Relaxed surfaces of Y2W3O12 (Pbcn)

Miller indices refer to the conventional cell with roughly a = 14.5 Å, b = 10.3 Å, c = 10.4 Å. A slab's termination, or an adsorbate's site, needn't be the most stable one. Unless it was free, the lattice is the bulk crystal's, which may come from another functional.

A (100) slab with NH3 added as an adsorbate (3 H, 1 N, 48 O, 12 W and 8 Y atoms), relaxed in r2SCAN with the first 20 atoms held:
72
Lattice="10.0521 0 0 0 10.158 0 0 0 28.956" pbc="T T F"
O 1.806 0.363 6.392
O 8.236 5.434 6.395
O 1.396 2.983 7.479
O 8.642 8.059 7.473
O 9.301 0.933 7.588
W 1.031 1.226 7.649
O 0.748 6.017 7.571
W 9.016 6.304 7.644
Y 2.38 4.765 8.247
Y 7.66 9.84 8.245
O 4.223 3.469 8.47
O 5.815 8.546 8.461
O 6.25 1.386 8.581
O 3.786 6.47 8.59
O 1.669 0.648 9.227
O 8.394 5.726 9.229
W 5.273 2.522 9.539
W 4.773 7.603 9.541
O 1.809 4.508 10.323
O 8.218 9.575 10.324
O 6.341 3.613 10.44
O 3.717 8.698 10.453
O 4.259 1.624 10.688
O 5.796 6.701 10.679
Y 2.516 0.278 11.235
Y 7.537 5.351 11.216
O 9.362 4.101 11.724
O 0.682 9.184 11.708
W 1.064 3.882 11.821
W 8.982 8.947 11.813
O 1.457 2.161 11.986
O 8.607 7.222 11.975
O 1.7 4.804 13.19
O 6.734 4.76 13.248
O 8.347 9.844 13.198
O 3.289 9.891 13.29
O 6.463 2.138 14.48
O 3.563 7.257 14.493
W 6.086 3.864 14.626
O 4.335 4.106 14.713
W 3.93 8.986 14.673
O 5.687 9.22 14.773
Y 7.543 0.263 15.225
Y 2.52 5.376 15.213
O 9.297 1.617 15.707
O 0.759 6.683 15.795
O 1.322 3.62 15.937
O 8.739 8.685 16.016
O 6.832 4.493 16.126
O 3.182 9.583 16.173
W 0.267 2.524 16.843
W 9.8 7.597 16.931
O 3.364 5.698 17.23
O 6.777 0.66 17.259
O 1.262 1.408 17.795
O 9.275 3.465 17.933
O 8.812 6.475 17.903
O 0.794 8.543 18
Y 7.429 4.747 18.185
Y 2.642 9.849 18.333
W 6.151 1.204 18.849
W 3.99 6.26 18.815
O 4.376 0.889 18.931
O 5.772 5.959 18.889
O 6.502 2.963 19.036
O 3.636 8.013 19.005
O 6.964 0.341 20.091
O 3.202 5.39 20.067
H 0.837 0.83 20.445
N 1.568 0.135 20.547
H 1.122 9.455 20.902
H 2.195 0.47 21.269

A (100) slab with O added as an adsorbate (49 O, 12 W and 8 Y atoms), relaxed in RPBE with the first 52 atoms held:
69
Lattice="10.211 0 0 0 10.2852 0 0 0 29.3127" pbc="T T F"
O 6.933 4.753 6.425
O 3.278 9.896 6.425
O 6.536 2.142 7.619
O 3.675 7.284 7.619
W 6.157 3.922 7.728
O 4.355 4.223 7.673
W 4.054 9.064 7.728
O 5.856 9.366 7.673
Y 7.52 0.321 8.367
Y 2.691 5.463 8.367
O 9.419 1.613 8.578
O 1.265 3.717 8.608
O 0.792 6.756 8.578
O 8.946 8.86 8.608
O 6.811 4.556 9.298
O 3.4 9.698 9.298
W 0.275 2.607 9.618
W 9.936 7.749 9.618
O 6.99 0.498 10.49
O 3.221 5.64 10.49
O 1.357 1.534 10.564
O 8.854 6.677 10.564
O 9.461 3.558 10.745
O 0.75 8.701 10.745
Y 7.663 4.886 11.324
Y 2.548 10.029 11.324
O 4.45 0.95 11.86
O 5.761 6.092 11.86
W 6.222 1.185 11.974
W 3.989 6.328 11.974
O 6.619 2.93 12.063
O 3.592 8.072 12.063
O 1.746 0.324 13.403
O 6.851 0.324 13.409
O 3.36 5.466 13.409
O 8.465 5.466 13.403
O 1.514 2.93 14.75
O 8.697 8.072 14.75
W 1.116 1.185 14.839
W 9.095 6.328 14.839
O 9.556 0.95 14.952
O 0.655 6.092 14.952
Y 2.558 4.886 15.489
Y 7.653 10.029 15.489
O 4.356 3.558 16.068
O 5.855 8.701 16.068
O 6.463 1.534 16.249
O 3.748 6.677 16.249
O 1.885 0.498 16.323
O 8.326 5.64 16.323
W 5.381 2.607 17.195
W 4.83 7.749 17.195
O 1.689 4.581 17.529
O 8.505 9.688 17.513
O 4.301 1.621 18.233
O 6.374 3.713 18.204
O 5.906 6.754 18.22
O 3.835 8.862 18.204
Y 2.415 0.313 18.441
Y 7.831 5.437 18.45
O 9.517 4.188 19.032
W 1.131 3.95 19.125
W 9.158 9.057 19.084
O 0.749 9.376 19.141
O 1.386 2.162 19.175
O 8.788 7.276 19.19
O 2.552 4.589 20.271
O 8.372 9.882 20.384
O 1.174 5.015 20.736

A (100) slab with O added as an adsorbate (49 O, 12 W and 8 Y atoms), relaxed in RPBE with the first 52 atoms held:
69
Lattice="10.211 0 0 0 10.2852 0 0 0 29.3127" pbc="T T F"
O 6.933 4.753 6.425
O 3.278 9.896 6.425
O 6.536 2.142 7.619
O 3.675 7.284 7.619
W 6.157 3.922 7.728
O 4.355 4.223 7.673
W 4.054 9.064 7.728
O 5.856 9.366 7.673
Y 7.52 0.321 8.367
Y 2.691 5.463 8.367
O 9.419 1.613 8.578
O 1.265 3.717 8.608
O 0.792 6.756 8.578
O 8.946 8.86 8.608
O 6.811 4.556 9.298
O 3.4 9.698 9.298
W 0.275 2.607 9.618
W 9.936 7.749 9.618
O 6.99 0.498 10.49
O 3.221 5.64 10.49
O 1.357 1.534 10.564
O 8.854 6.677 10.564
O 9.461 3.558 10.745
O 0.75 8.701 10.745
Y 7.663 4.886 11.324
Y 2.548 10.029 11.324
O 4.45 0.95 11.86
O 5.761 6.092 11.86
W 6.222 1.185 11.974
W 3.989 6.328 11.974
O 6.619 2.93 12.063
O 3.592 8.072 12.063
O 1.746 0.324 13.403
O 6.851 0.324 13.409
O 3.36 5.466 13.409
O 8.465 5.466 13.403
O 1.514 2.93 14.75
O 8.697 8.072 14.75
W 1.116 1.185 14.839
W 9.095 6.328 14.839
O 9.556 0.95 14.952
O 0.655 6.092 14.952
Y 2.558 4.886 15.489
Y 7.653 10.029 15.489
O 4.356 3.558 16.068
O 5.855 8.701 16.068
O 6.463 1.534 16.249
O 3.748 6.677 16.249
O 1.885 0.498 16.323
O 8.326 5.64 16.323
W 5.381 2.607 17.195
W 4.83 7.749 17.195
O 1.712 4.505 17.516
O 8.414 9.608 17.546
O 4.289 1.612 18.21
O 6.372 3.708 18.219
O 5.888 6.731 18.219
O 3.878 8.864 18.231
O 0.809 8.95 18.206
Y 7.765 5.455 18.439
Y 2.406 0.28 18.451
O 1.315 2.065 19.14
W 1.033 3.868 19.072
O 9.463 4.276 19.148
W 9.157 9.022 19.096
O 8.602 7.326 19.343
O 0.87 9.192 19.718
O 8.44 10.026 20.308
O 1.864 4.623 20.388

A (100) slab with O added as an adsorbate (49 O, 12 W and 8 Y atoms), relaxed in RPBE with the first 52 atoms held:
69
Lattice="10.211 0 0 0 10.2852 0 0 0 29.3127" pbc="T T F"
O 6.933 4.753 6.425
O 3.278 9.896 6.425
O 6.536 2.142 7.619
O 3.675 7.284 7.619
W 6.157 3.922 7.728
O 4.355 4.223 7.673
W 4.054 9.064 7.728
O 5.856 9.366 7.673
Y 7.52 0.321 8.367
Y 2.691 5.463 8.367
O 9.419 1.613 8.578
O 1.265 3.717 8.608
O 0.792 6.756 8.578
O 8.946 8.86 8.608
O 6.811 4.556 9.298
O 3.4 9.698 9.298
W 0.275 2.607 9.618
W 9.936 7.749 9.618
O 6.99 0.498 10.49
O 3.221 5.64 10.49
O 1.357 1.534 10.564
O 8.854 6.677 10.564
O 9.461 3.558 10.745
O 0.75 8.701 10.745
Y 7.663 4.886 11.324
Y 2.548 10.029 11.324
O 4.45 0.95 11.86
O 5.761 6.092 11.86
W 6.222 1.185 11.974
W 3.989 6.328 11.974
O 6.619 2.93 12.063
O 3.592 8.072 12.063
O 1.746 0.324 13.403
O 6.851 0.324 13.409
O 3.36 5.466 13.409
O 8.465 5.466 13.403
O 1.514 2.93 14.75
O 8.697 8.072 14.75
W 1.116 1.185 14.839
W 9.095 6.328 14.839
O 9.556 0.95 14.952
O 0.655 6.092 14.952
Y 2.558 4.886 15.489
Y 7.653 10.029 15.489
O 4.356 3.558 16.068
O 5.855 8.701 16.068
O 6.463 1.534 16.249
O 3.748 6.677 16.249
O 1.885 0.498 16.323
O 8.326 5.64 16.323
W 5.381 2.607 17.195
W 4.83 7.749 17.195
O 8.537 9.705 17.502
O 1.735 4.516 17.558
O 4.288 1.635 18.232
O 6.383 3.716 18.198
O 3.829 8.871 18.176
O 5.885 6.758 18.253
Y 7.776 5.5 18.445
Y 2.388 0.333 18.461
O 0.753 1.933 18.586
W 1.057 3.955 19.132
W 9.181 9.08 19.081
O 0.787 9.281 19.145
O 9.513 4.385 19.227
O 8.721 7.321 19.206
O 1.625 2.175 19.832
O 1.862 4.89 20.346
O 8.439 9.953 20.378

A (100) slab (48 O, 12 W and 8 Y atoms), relaxed in RPBE with the first 52 atoms held:
68
Lattice="10.211 0 0 0 10.2852 0 0 0 29.3127" pbc="T T F"
O 6.933 4.753 6.425
O 3.278 9.896 6.425
O 6.536 2.142 7.619
O 3.675 7.284 7.619
W 6.157 3.922 7.728
O 4.355 4.223 7.673
W 4.054 9.064 7.728
O 5.856 9.366 7.673
Y 7.52 0.321 8.367
Y 2.691 5.463 8.367
O 9.419 1.613 8.578
O 1.265 3.717 8.608
O 0.792 6.756 8.578
O 8.946 8.86 8.608
O 6.811 4.556 9.298
O 3.4 9.698 9.298
W 0.275 2.607 9.618
W 9.936 7.749 9.618
O 6.99 0.498 10.49
O 3.221 5.64 10.49
O 1.357 1.534 10.564
O 8.854 6.677 10.564
O 9.461 3.558 10.745
O 0.75 8.701 10.745
Y 7.663 4.886 11.324
Y 2.548 10.029 11.324
O 4.45 0.95 11.86
O 5.761 6.092 11.86
W 6.222 1.185 11.974
W 3.989 6.328 11.974
O 6.619 2.93 12.063
O 3.592 8.072 12.063
O 1.746 0.324 13.403
O 6.851 0.324 13.409
O 3.36 5.466 13.409
O 8.465 5.466 13.403
O 1.514 2.93 14.75
O 8.697 8.072 14.75
W 1.116 1.185 14.839
W 9.095 6.328 14.839
O 9.556 0.95 14.952
O 0.655 6.092 14.952
Y 2.558 4.886 15.489
Y 7.653 10.029 15.489
O 4.356 3.558 16.068
O 5.855 8.701 16.068
O 6.463 1.534 16.249
O 3.748 6.677 16.249
O 1.885 0.498 16.323
O 8.326 5.64 16.323
W 5.381 2.607 17.195
W 4.83 7.749 17.195
O 1.708 4.551 17.515
O 8.504 9.693 17.514
O 4.314 1.613 18.234
O 6.373 3.718 18.202
O 5.897 6.755 18.233
O 3.839 8.861 18.203
Y 2.414 0.317 18.444
Y 7.797 5.46 18.444
W 1.054 3.919 19.085
O 9.463 4.223 19.138
W 9.157 9.062 19.086
O 0.749 9.364 19.137
O 1.432 2.139 19.199
O 8.777 7.283 19.202
O 1.828 4.753 20.388
O 8.384 9.9 20.386

A (100) slab with CO added as an adsorbate (1 C, 49 O, 12 W and 8 Y atoms), relaxed in RPBE with the first 52 atoms held:
70
Lattice="10.211 0 0 0 10.2852 0 0 0 29.3127" pbc="T T F"
O 6.933 4.753 6.425
O 3.278 9.896 6.425
O 6.536 2.142 7.619
O 3.675 7.284 7.619
W 6.157 3.922 7.728
O 4.355 4.223 7.673
W 4.054 9.064 7.728
O 5.856 9.366 7.673
Y 7.52 0.321 8.367
Y 2.691 5.463 8.367
O 9.419 1.613 8.578
O 1.265 3.717 8.608
O 0.792 6.756 8.578
O 8.946 8.86 8.608
O 6.811 4.556 9.298
O 3.4 9.698 9.298
W 0.275 2.607 9.618
W 9.936 7.749 9.618
O 6.99 0.498 10.49
O 3.221 5.64 10.49
O 1.357 1.534 10.564
O 8.854 6.677 10.564
O 9.461 3.558 10.745
O 0.75 8.701 10.745
Y 7.663 4.886 11.324
Y 2.548 10.029 11.324
O 4.45 0.95 11.86
O 5.761 6.092 11.86
W 6.222 1.185 11.974
W 3.989 6.328 11.974
O 6.619 2.93 12.063
O 3.592 8.072 12.063
O 1.746 0.324 13.403
O 6.851 0.324 13.409
O 3.36 5.466 13.409
O 8.465 5.466 13.403
O 1.514 2.93 14.75
O 8.697 8.072 14.75
W 1.116 1.185 14.839
W 9.095 6.328 14.839
O 9.556 0.95 14.952
O 0.655 6.092 14.952
Y 2.558 4.886 15.489
Y 7.653 10.029 15.489
O 4.356 3.558 16.068
O 5.855 8.701 16.068
O 6.463 1.534 16.249
O 3.748 6.677 16.249
O 1.885 0.498 16.323
O 8.326 5.64 16.323
W 5.381 2.607 17.195
W 4.83 7.749 17.195
O 1.701 4.578 17.52
O 8.475 9.695 17.528
O 4.311 1.617 18.232
O 6.371 3.715 18.209
O 5.894 6.756 18.242
O 3.834 8.855 18.199
Y 7.788 5.467 18.439
Y 2.414 0.318 18.486
W 1.046 3.937 19.086
W 9.131 9.067 19.097
O 0.721 9.365 19.144
O 1.404 2.155 19.177
O 9.457 4.246 19.156
O 8.756 7.288 19.214
O 1.835 4.745 20.399
O 8.36 9.902 20.404
C 3.322 0.123 21.187
O 3.672 0.05 22.262

A (100) slab with C added as an adsorbate (1 C, 48 O, 12 W and 8 Y atoms), relaxed in RPBE with the first 52 atoms held:
69
Lattice="10.211 0 0 0 10.2852 0 0 0 29.3127" pbc="T T F"
O 6.933 4.753 6.425
O 3.278 9.896 6.425
O 6.536 2.142 7.619
O 3.675 7.284 7.619
W 6.157 3.922 7.728
O 4.355 4.223 7.673
W 4.054 9.064 7.728
O 5.856 9.366 7.673
Y 7.52 0.321 8.367
Y 2.691 5.463 8.367
O 9.419 1.613 8.578
O 1.265 3.717 8.608
O 0.792 6.756 8.578
O 8.946 8.86 8.608
O 6.811 4.556 9.298
O 3.4 9.698 9.298
W 0.275 2.607 9.618
W 9.936 7.749 9.618
O 6.99 0.498 10.49
O 3.221 5.64 10.49
O 1.357 1.534 10.564
O 8.854 6.677 10.564
O 9.461 3.558 10.745
O 0.75 8.701 10.745
Y 7.663 4.886 11.324
Y 2.548 10.029 11.324
O 4.45 0.95 11.86
O 5.761 6.092 11.86
W 6.222 1.185 11.974
W 3.989 6.328 11.974
O 6.619 2.93 12.063
O 3.592 8.072 12.063
O 1.746 0.324 13.403
O 6.851 0.324 13.409
O 3.36 5.466 13.409
O 8.465 5.466 13.403
O 1.514 2.93 14.75
O 8.697 8.072 14.75
W 1.116 1.185 14.839
W 9.095 6.328 14.839
O 9.556 0.95 14.952
O 0.655 6.092 14.952
Y 2.558 4.886 15.489
Y 7.653 10.029 15.489
O 4.356 3.558 16.068
O 5.855 8.701 16.068
O 6.463 1.534 16.249
O 3.748 6.677 16.249
O 1.885 0.498 16.323
O 8.326 5.64 16.323
W 5.381 2.607 17.195
W 4.83 7.749 17.195
O 1.281 4.341 17.305
C 3.689 5.958 17.403
O 8.528 9.657 17.501
O 3.82 8.875 18.135
O 4.319 1.619 18.247
O 6.353 3.752 18.177
O 6.129 6.987 18.201
Y 2.399 0.376 18.456
Y 7.81 5.49 18.458
W 0.913 3.88 19.01
W 9.197 9.036 19.073
O 0.781 9.376 19.135
O 1.39 2.129 19.245
O 8.91 7.244 19.195
O 9.337 4.162 19.283
O 1.837 4.877 20.081
O 8.398 9.838 20.381

A (100) slab with C added as an adsorbate (1 C, 48 O, 12 W and 8 Y atoms), relaxed in RPBE with the first 52 atoms held:
69
Lattice="10.211 0 0 0 10.2852 0 0 0 29.3127" pbc="T T F"
O 6.933 4.753 6.425
O 3.278 9.896 6.425
O 6.536 2.142 7.619
O 3.675 7.284 7.619
W 6.157 3.922 7.728
O 4.355 4.223 7.673
W 4.054 9.064 7.728
O 5.856 9.366 7.673
Y 7.52 0.321 8.367
Y 2.691 5.463 8.367
O 9.419 1.613 8.578
O 1.265 3.717 8.608
O 0.792 6.756 8.578
O 8.946 8.86 8.608
O 6.811 4.556 9.298
O 3.4 9.698 9.298
W 0.275 2.607 9.618
W 9.936 7.749 9.618
O 6.99 0.498 10.49
O 3.221 5.64 10.49
O 1.357 1.534 10.564
O 8.854 6.677 10.564
O 9.461 3.558 10.745
O 0.75 8.701 10.745
Y 7.663 4.886 11.324
Y 2.548 10.029 11.324
O 4.45 0.95 11.86
O 5.761 6.092 11.86
W 6.222 1.185 11.974
W 3.989 6.328 11.974
O 6.619 2.93 12.063
O 3.592 8.072 12.063
O 1.746 0.324 13.403
O 6.851 0.324 13.409
O 3.36 5.466 13.409
O 8.465 5.466 13.403
O 1.514 2.93 14.75
O 8.697 8.072 14.75
W 1.116 1.185 14.839
W 9.095 6.328 14.839
O 9.556 0.95 14.952
O 0.655 6.092 14.952
Y 2.558 4.886 15.489
Y 7.653 10.029 15.489
O 4.356 3.558 16.068
O 5.855 8.701 16.068
O 6.463 1.534 16.249
O 3.748 6.677 16.249
O 1.885 0.498 16.323
O 8.326 5.64 16.323
W 5.381 2.607 17.195
W 4.83 7.749 17.195
O 8.619 9.642 17.436
O 1.706 4.581 17.521
O 4.307 1.62 18.247
O 6.369 3.714 18.201
O 3.809 8.868 18.164
O 5.869 6.745 18.25
Y 7.776 5.481 18.443
Y 2.465 0.388 18.459
W 1.048 3.951 19.089
O 1.402 2.163 19.181
O 9.465 4.283 19.159
W 8.941 9.132 19.184
O 8.584 7.336 19.273
C 0.585 9.326 19.872
O 8.003 10.126 20.248
O 1.709 9.449 20.339
O 1.846 4.765 20.39

A (100) slab with N added as an adsorbate (1 N, 48 O, 12 W and 8 Y atoms, net moment 1 μB), relaxed in RPBE with the first 52 atoms held:
69
Lattice="10.211 0 0 0 10.2852 0 0 0 29.3127" pbc="T T F"
O 6.933 4.753 6.425
O 3.278 9.896 6.425
O 6.536 2.142 7.619
O 3.675 7.284 7.619
W 6.157 3.922 7.728
O 4.355 4.223 7.673
W 4.054 9.064 7.728
O 5.856 9.366 7.673
Y 7.52 0.321 8.367
Y 2.691 5.463 8.367
O 9.419 1.613 8.578
O 1.265 3.717 8.608
O 0.792 6.756 8.578
O 8.946 8.86 8.608
O 6.811 4.556 9.298
O 3.4 9.698 9.298
W 0.275 2.607 9.618
W 9.936 7.749 9.618
O 6.99 0.498 10.49
O 3.221 5.64 10.49
O 1.357 1.534 10.564
O 8.854 6.677 10.564
O 9.461 3.558 10.745
O 0.75 8.701 10.745
Y 7.663 4.886 11.324
Y 2.548 10.029 11.324
O 4.45 0.95 11.86
O 5.761 6.092 11.86
W 6.222 1.185 11.974
W 3.989 6.328 11.974
O 6.619 2.93 12.063
O 3.592 8.072 12.063
O 1.746 0.324 13.403
O 6.851 0.324 13.409
O 3.36 5.466 13.409
O 8.465 5.466 13.403
O 1.514 2.93 14.75
O 8.697 8.072 14.75
W 1.116 1.185 14.839
W 9.095 6.328 14.839
O 9.556 0.95 14.952
O 0.655 6.092 14.952
Y 2.558 4.886 15.489
Y 7.653 10.029 15.489
O 4.356 3.558 16.068
O 5.855 8.701 16.068
O 6.463 1.534 16.249
O 3.748 6.677 16.249
O 1.885 0.498 16.323
O 8.326 5.64 16.323
W 5.381 2.607 17.195
W 4.83 7.749 17.195
O 8.512 9.68 17.506
N 1.827 4.618 17.751
O 4.298 1.627 18.236
O 6.363 3.728 18.192
O 1.054 5.633 18.238
O 5.89 6.753 18.241
O 3.834 8.867 18.188
Y 2.383 0.343 18.453
Y 7.796 5.469 18.472
O 1.274 2.13 19.109
W 9.148 9.071 19.094
O 8.736 7.3 19.241
O 0.742 9.361 19.159
W 0.878 3.902 19.38
O 9.261 4.105 19.385
O 8.372 9.939 20.372
O 1.645 4.375 20.849

A (100) slab with N added as an adsorbate (1 N, 48 O, 12 W and 8 Y atoms, net moment 1 μB), relaxed in RPBE with the first 52 atoms held:
69
Lattice="10.211 0 0 0 10.2852 0 0 0 29.3127" pbc="T T F"
O 6.933 4.753 6.425
O 3.278 9.896 6.425
O 6.536 2.142 7.619
O 3.675 7.284 7.619
W 6.157 3.922 7.728
O 4.355 4.223 7.673
W 4.054 9.064 7.728
O 5.856 9.366 7.673
Y 7.52 0.321 8.367
Y 2.691 5.463 8.367
O 9.419 1.613 8.578
O 1.265 3.717 8.608
O 0.792 6.756 8.578
O 8.946 8.86 8.608
O 6.811 4.556 9.298
O 3.4 9.698 9.298
W 0.275 2.607 9.618
W 9.936 7.749 9.618
O 6.99 0.498 10.49
O 3.221 5.64 10.49
O 1.357 1.534 10.564
O 8.854 6.677 10.564
O 9.461 3.558 10.745
O 0.75 8.701 10.745
Y 7.663 4.886 11.324
Y 2.548 10.029 11.324
O 4.45 0.95 11.86
O 5.761 6.092 11.86
W 6.222 1.185 11.974
W 3.989 6.328 11.974
O 6.619 2.93 12.063
O 3.592 8.072 12.063
O 1.746 0.324 13.403
O 6.851 0.324 13.409
O 3.36 5.466 13.409
O 8.465 5.466 13.403
O 1.514 2.93 14.75
O 8.697 8.072 14.75
W 1.116 1.185 14.839
W 9.095 6.328 14.839
O 9.556 0.95 14.952
O 0.655 6.092 14.952
Y 2.558 4.886 15.489
Y 7.653 10.029 15.489
O 4.356 3.558 16.068
O 5.855 8.701 16.068
O 6.463 1.534 16.249
O 3.748 6.677 16.249
O 1.885 0.498 16.323
O 8.326 5.64 16.323
W 5.381 2.607 17.195
W 4.83 7.749 17.195
O 1.681 4.495 17.455
O 8.501 9.695 17.519
O 4.318 1.611 18.239
O 6.385 3.716 18.198
O 5.908 6.76 18.231
O 3.837 8.863 18.201
Y 2.426 0.319 18.428
Y 7.796 5.476 18.429
W 1.104 3.961 19.132
O 9.531 4.268 19.104
W 9.155 9.072 19.091
O 1.477 2.198 19.183
O 8.792 7.287 19.199
O 0.742 9.407 19.154
O 2.407 5.293 19.877
O 8.362 9.897 20.388
N 1.719 4.659 20.877

A (011) slab (96 O, 24 W and 16 Y atoms), relaxed in r2SCAN with the first 74 atoms held:
136
Lattice="14.0472 0 0 0 14.2909 0 0 0 31.7917" pbc="T T F"
O 5.071 11.708 12.164
W 2.009 5.062 12.27
O 6.162 5.334 12.265
O 7.885 1.587 12.382
W 12.038 1.859 12.377
O 8.976 9.503 12.482
O 2.286 0.928 12.859
O 1.17 8.859 12.963
O 0.463 5.233 13.117
O 11.762 0.413 13.369
O 12.095 3.29 13.424
O 3.316 4.882 13.459
O 10.34 11.727 13.757
W 7.024 1.476 13.928
Y 12.392 5.464 13.887
W 9.033 10.536 13.925
Y 12.392 12.599 13.876
O 6.162 14.219 14.023
O 5.854 2.803 14.064
O 7.487 11.381 14.104
O 0.463 13.366 14.115
O 12.877 7.653 14.156
O 13.186 10.528 14.196
Y 5.368 4.992 14.332
W 0 8.98 14.291
Y 5.368 12.148 14.343
W 2.009 14.211 14.295
O 3.316 13.02 14.463
O 10.34 5.574 14.76
O 5.071 7.166 14.795
O 4.738 10.043 14.85
O 7.487 5.224 15.102
O 8.194 1.597 15.257
O 9.309 9.529 15.36
O 1.952 0.953 15.737
W 5.014 8.598 15.843
O 0.861 8.869 15.838
W 9.033 5.394 15.949
O 13.186 5.122 15.954
O 12.095 13.039 16.055
O 4.738 4.463 16.432
O 5.854 12.394 16.535
O 6.561 8.768 16.69
O 9.309 3.948 16.941
O 8.976 6.825 16.997
O 3.707 8.417 17.032
O 10.731 0.971 17.329
Y 8.679 1.843 17.448
W 0 5.011 17.501
Y 8.679 8.999 17.459
W 12.038 14.071 17.497
O 0.861 3.464 17.596
O 1.17 6.338 17.636
O 13.584 0.626 17.676
O 6.561 2.61 17.688
O 8.194 11.189 17.728
O 7.885 14.063 17.769
Y 1.655 1.393 17.916
W 5.014 3.456 17.867
Y 1.655 8.527 17.905
W 7.024 12.516 17.864
O 3.707 2.265 18.035
O 10.731 9.11 18.332
O 1.952 10.702 18.368
O 2.286 13.579 18.423
O 13.584 8.759 18.674
O 12.877 5.133 18.829
O 11.762 13.064 18.932
O 5.071 4.488 19.309
W 2.009 12.133 19.415
O 6.162 12.405 19.41
O 7.885 8.657 19.527
W 12.038 8.929 19.522
O 8.976 2.283 19.628
O 4.978 2.801 7.564
O 13.13 12.324 8.91
O 12.111 5.977 9.02
W 5.3 2.599 9.229
O 4.962 11.538 9.338
O 6.807 1.587 9.42
O 7.004 6.799 9.729
O 5.756 4.192 9.914
O 3.834 1.856 10.015
O 10.541 8.127 10.089
W 12.025 7.088 10.321
W 0.038 12.318 10.33
O 1.15 13.756 10.281
Y 8.651 2.059 10.44
O 8.396 4.097 10.416
O 13.578 8.02 10.37
O 0.958 10.77 10.422
Y 8.437 8.35 10.669
O 6.671 9.692 10.67
Y 1.819 1.46 10.83
O 3.691 9.438 10.799
W 5.096 10.583 10.752
W 7.28 5.478 10.895
Y 1.605 8.71 10.857
O 10.735 1.942 11.14
O 1.887 3.646 11.204
O 2.234 6.532 11.294
O 13.603 1.715 11.56
O 12.977 12.447 11.738
O 11.873 6.13 11.827
O 8.512 6.466 11.76
O 5.536 7.525 20.032
O 2.174 7.861 19.965
O 1.07 1.544 20.054
O 0.444 12.277 20.232
O 11.813 7.46 20.497
O 12.16 10.345 20.588
O 3.312 12.05 20.652
Y 12.442 5.281 20.935
W 6.767 8.513 20.897
W 8.952 3.408 21.04
O 10.356 4.553 20.993
Y 12.229 12.531 20.961
O 7.376 4.299 21.121
Y 5.61 5.642 21.123
O 13.09 3.221 21.37
O 0.469 5.972 21.422
O 5.651 9.894 21.376
Y 5.396 11.933 21.352
O 12.897 0.235 21.511
W 14.009 1.674 21.462
W 2.022 6.903 21.471
O 3.506 5.865 21.702
O 10.213 12.135 21.777
O 8.292 9.799 21.878
O 7.043 7.193 22.063
O 7.24 12.405 22.372
O 9.085 2.454 22.454
W 8.747 11.392 22.563
O 1.937 8.014 22.772
O 0.917 1.667 22.882
O 9.07 11.19 24.228
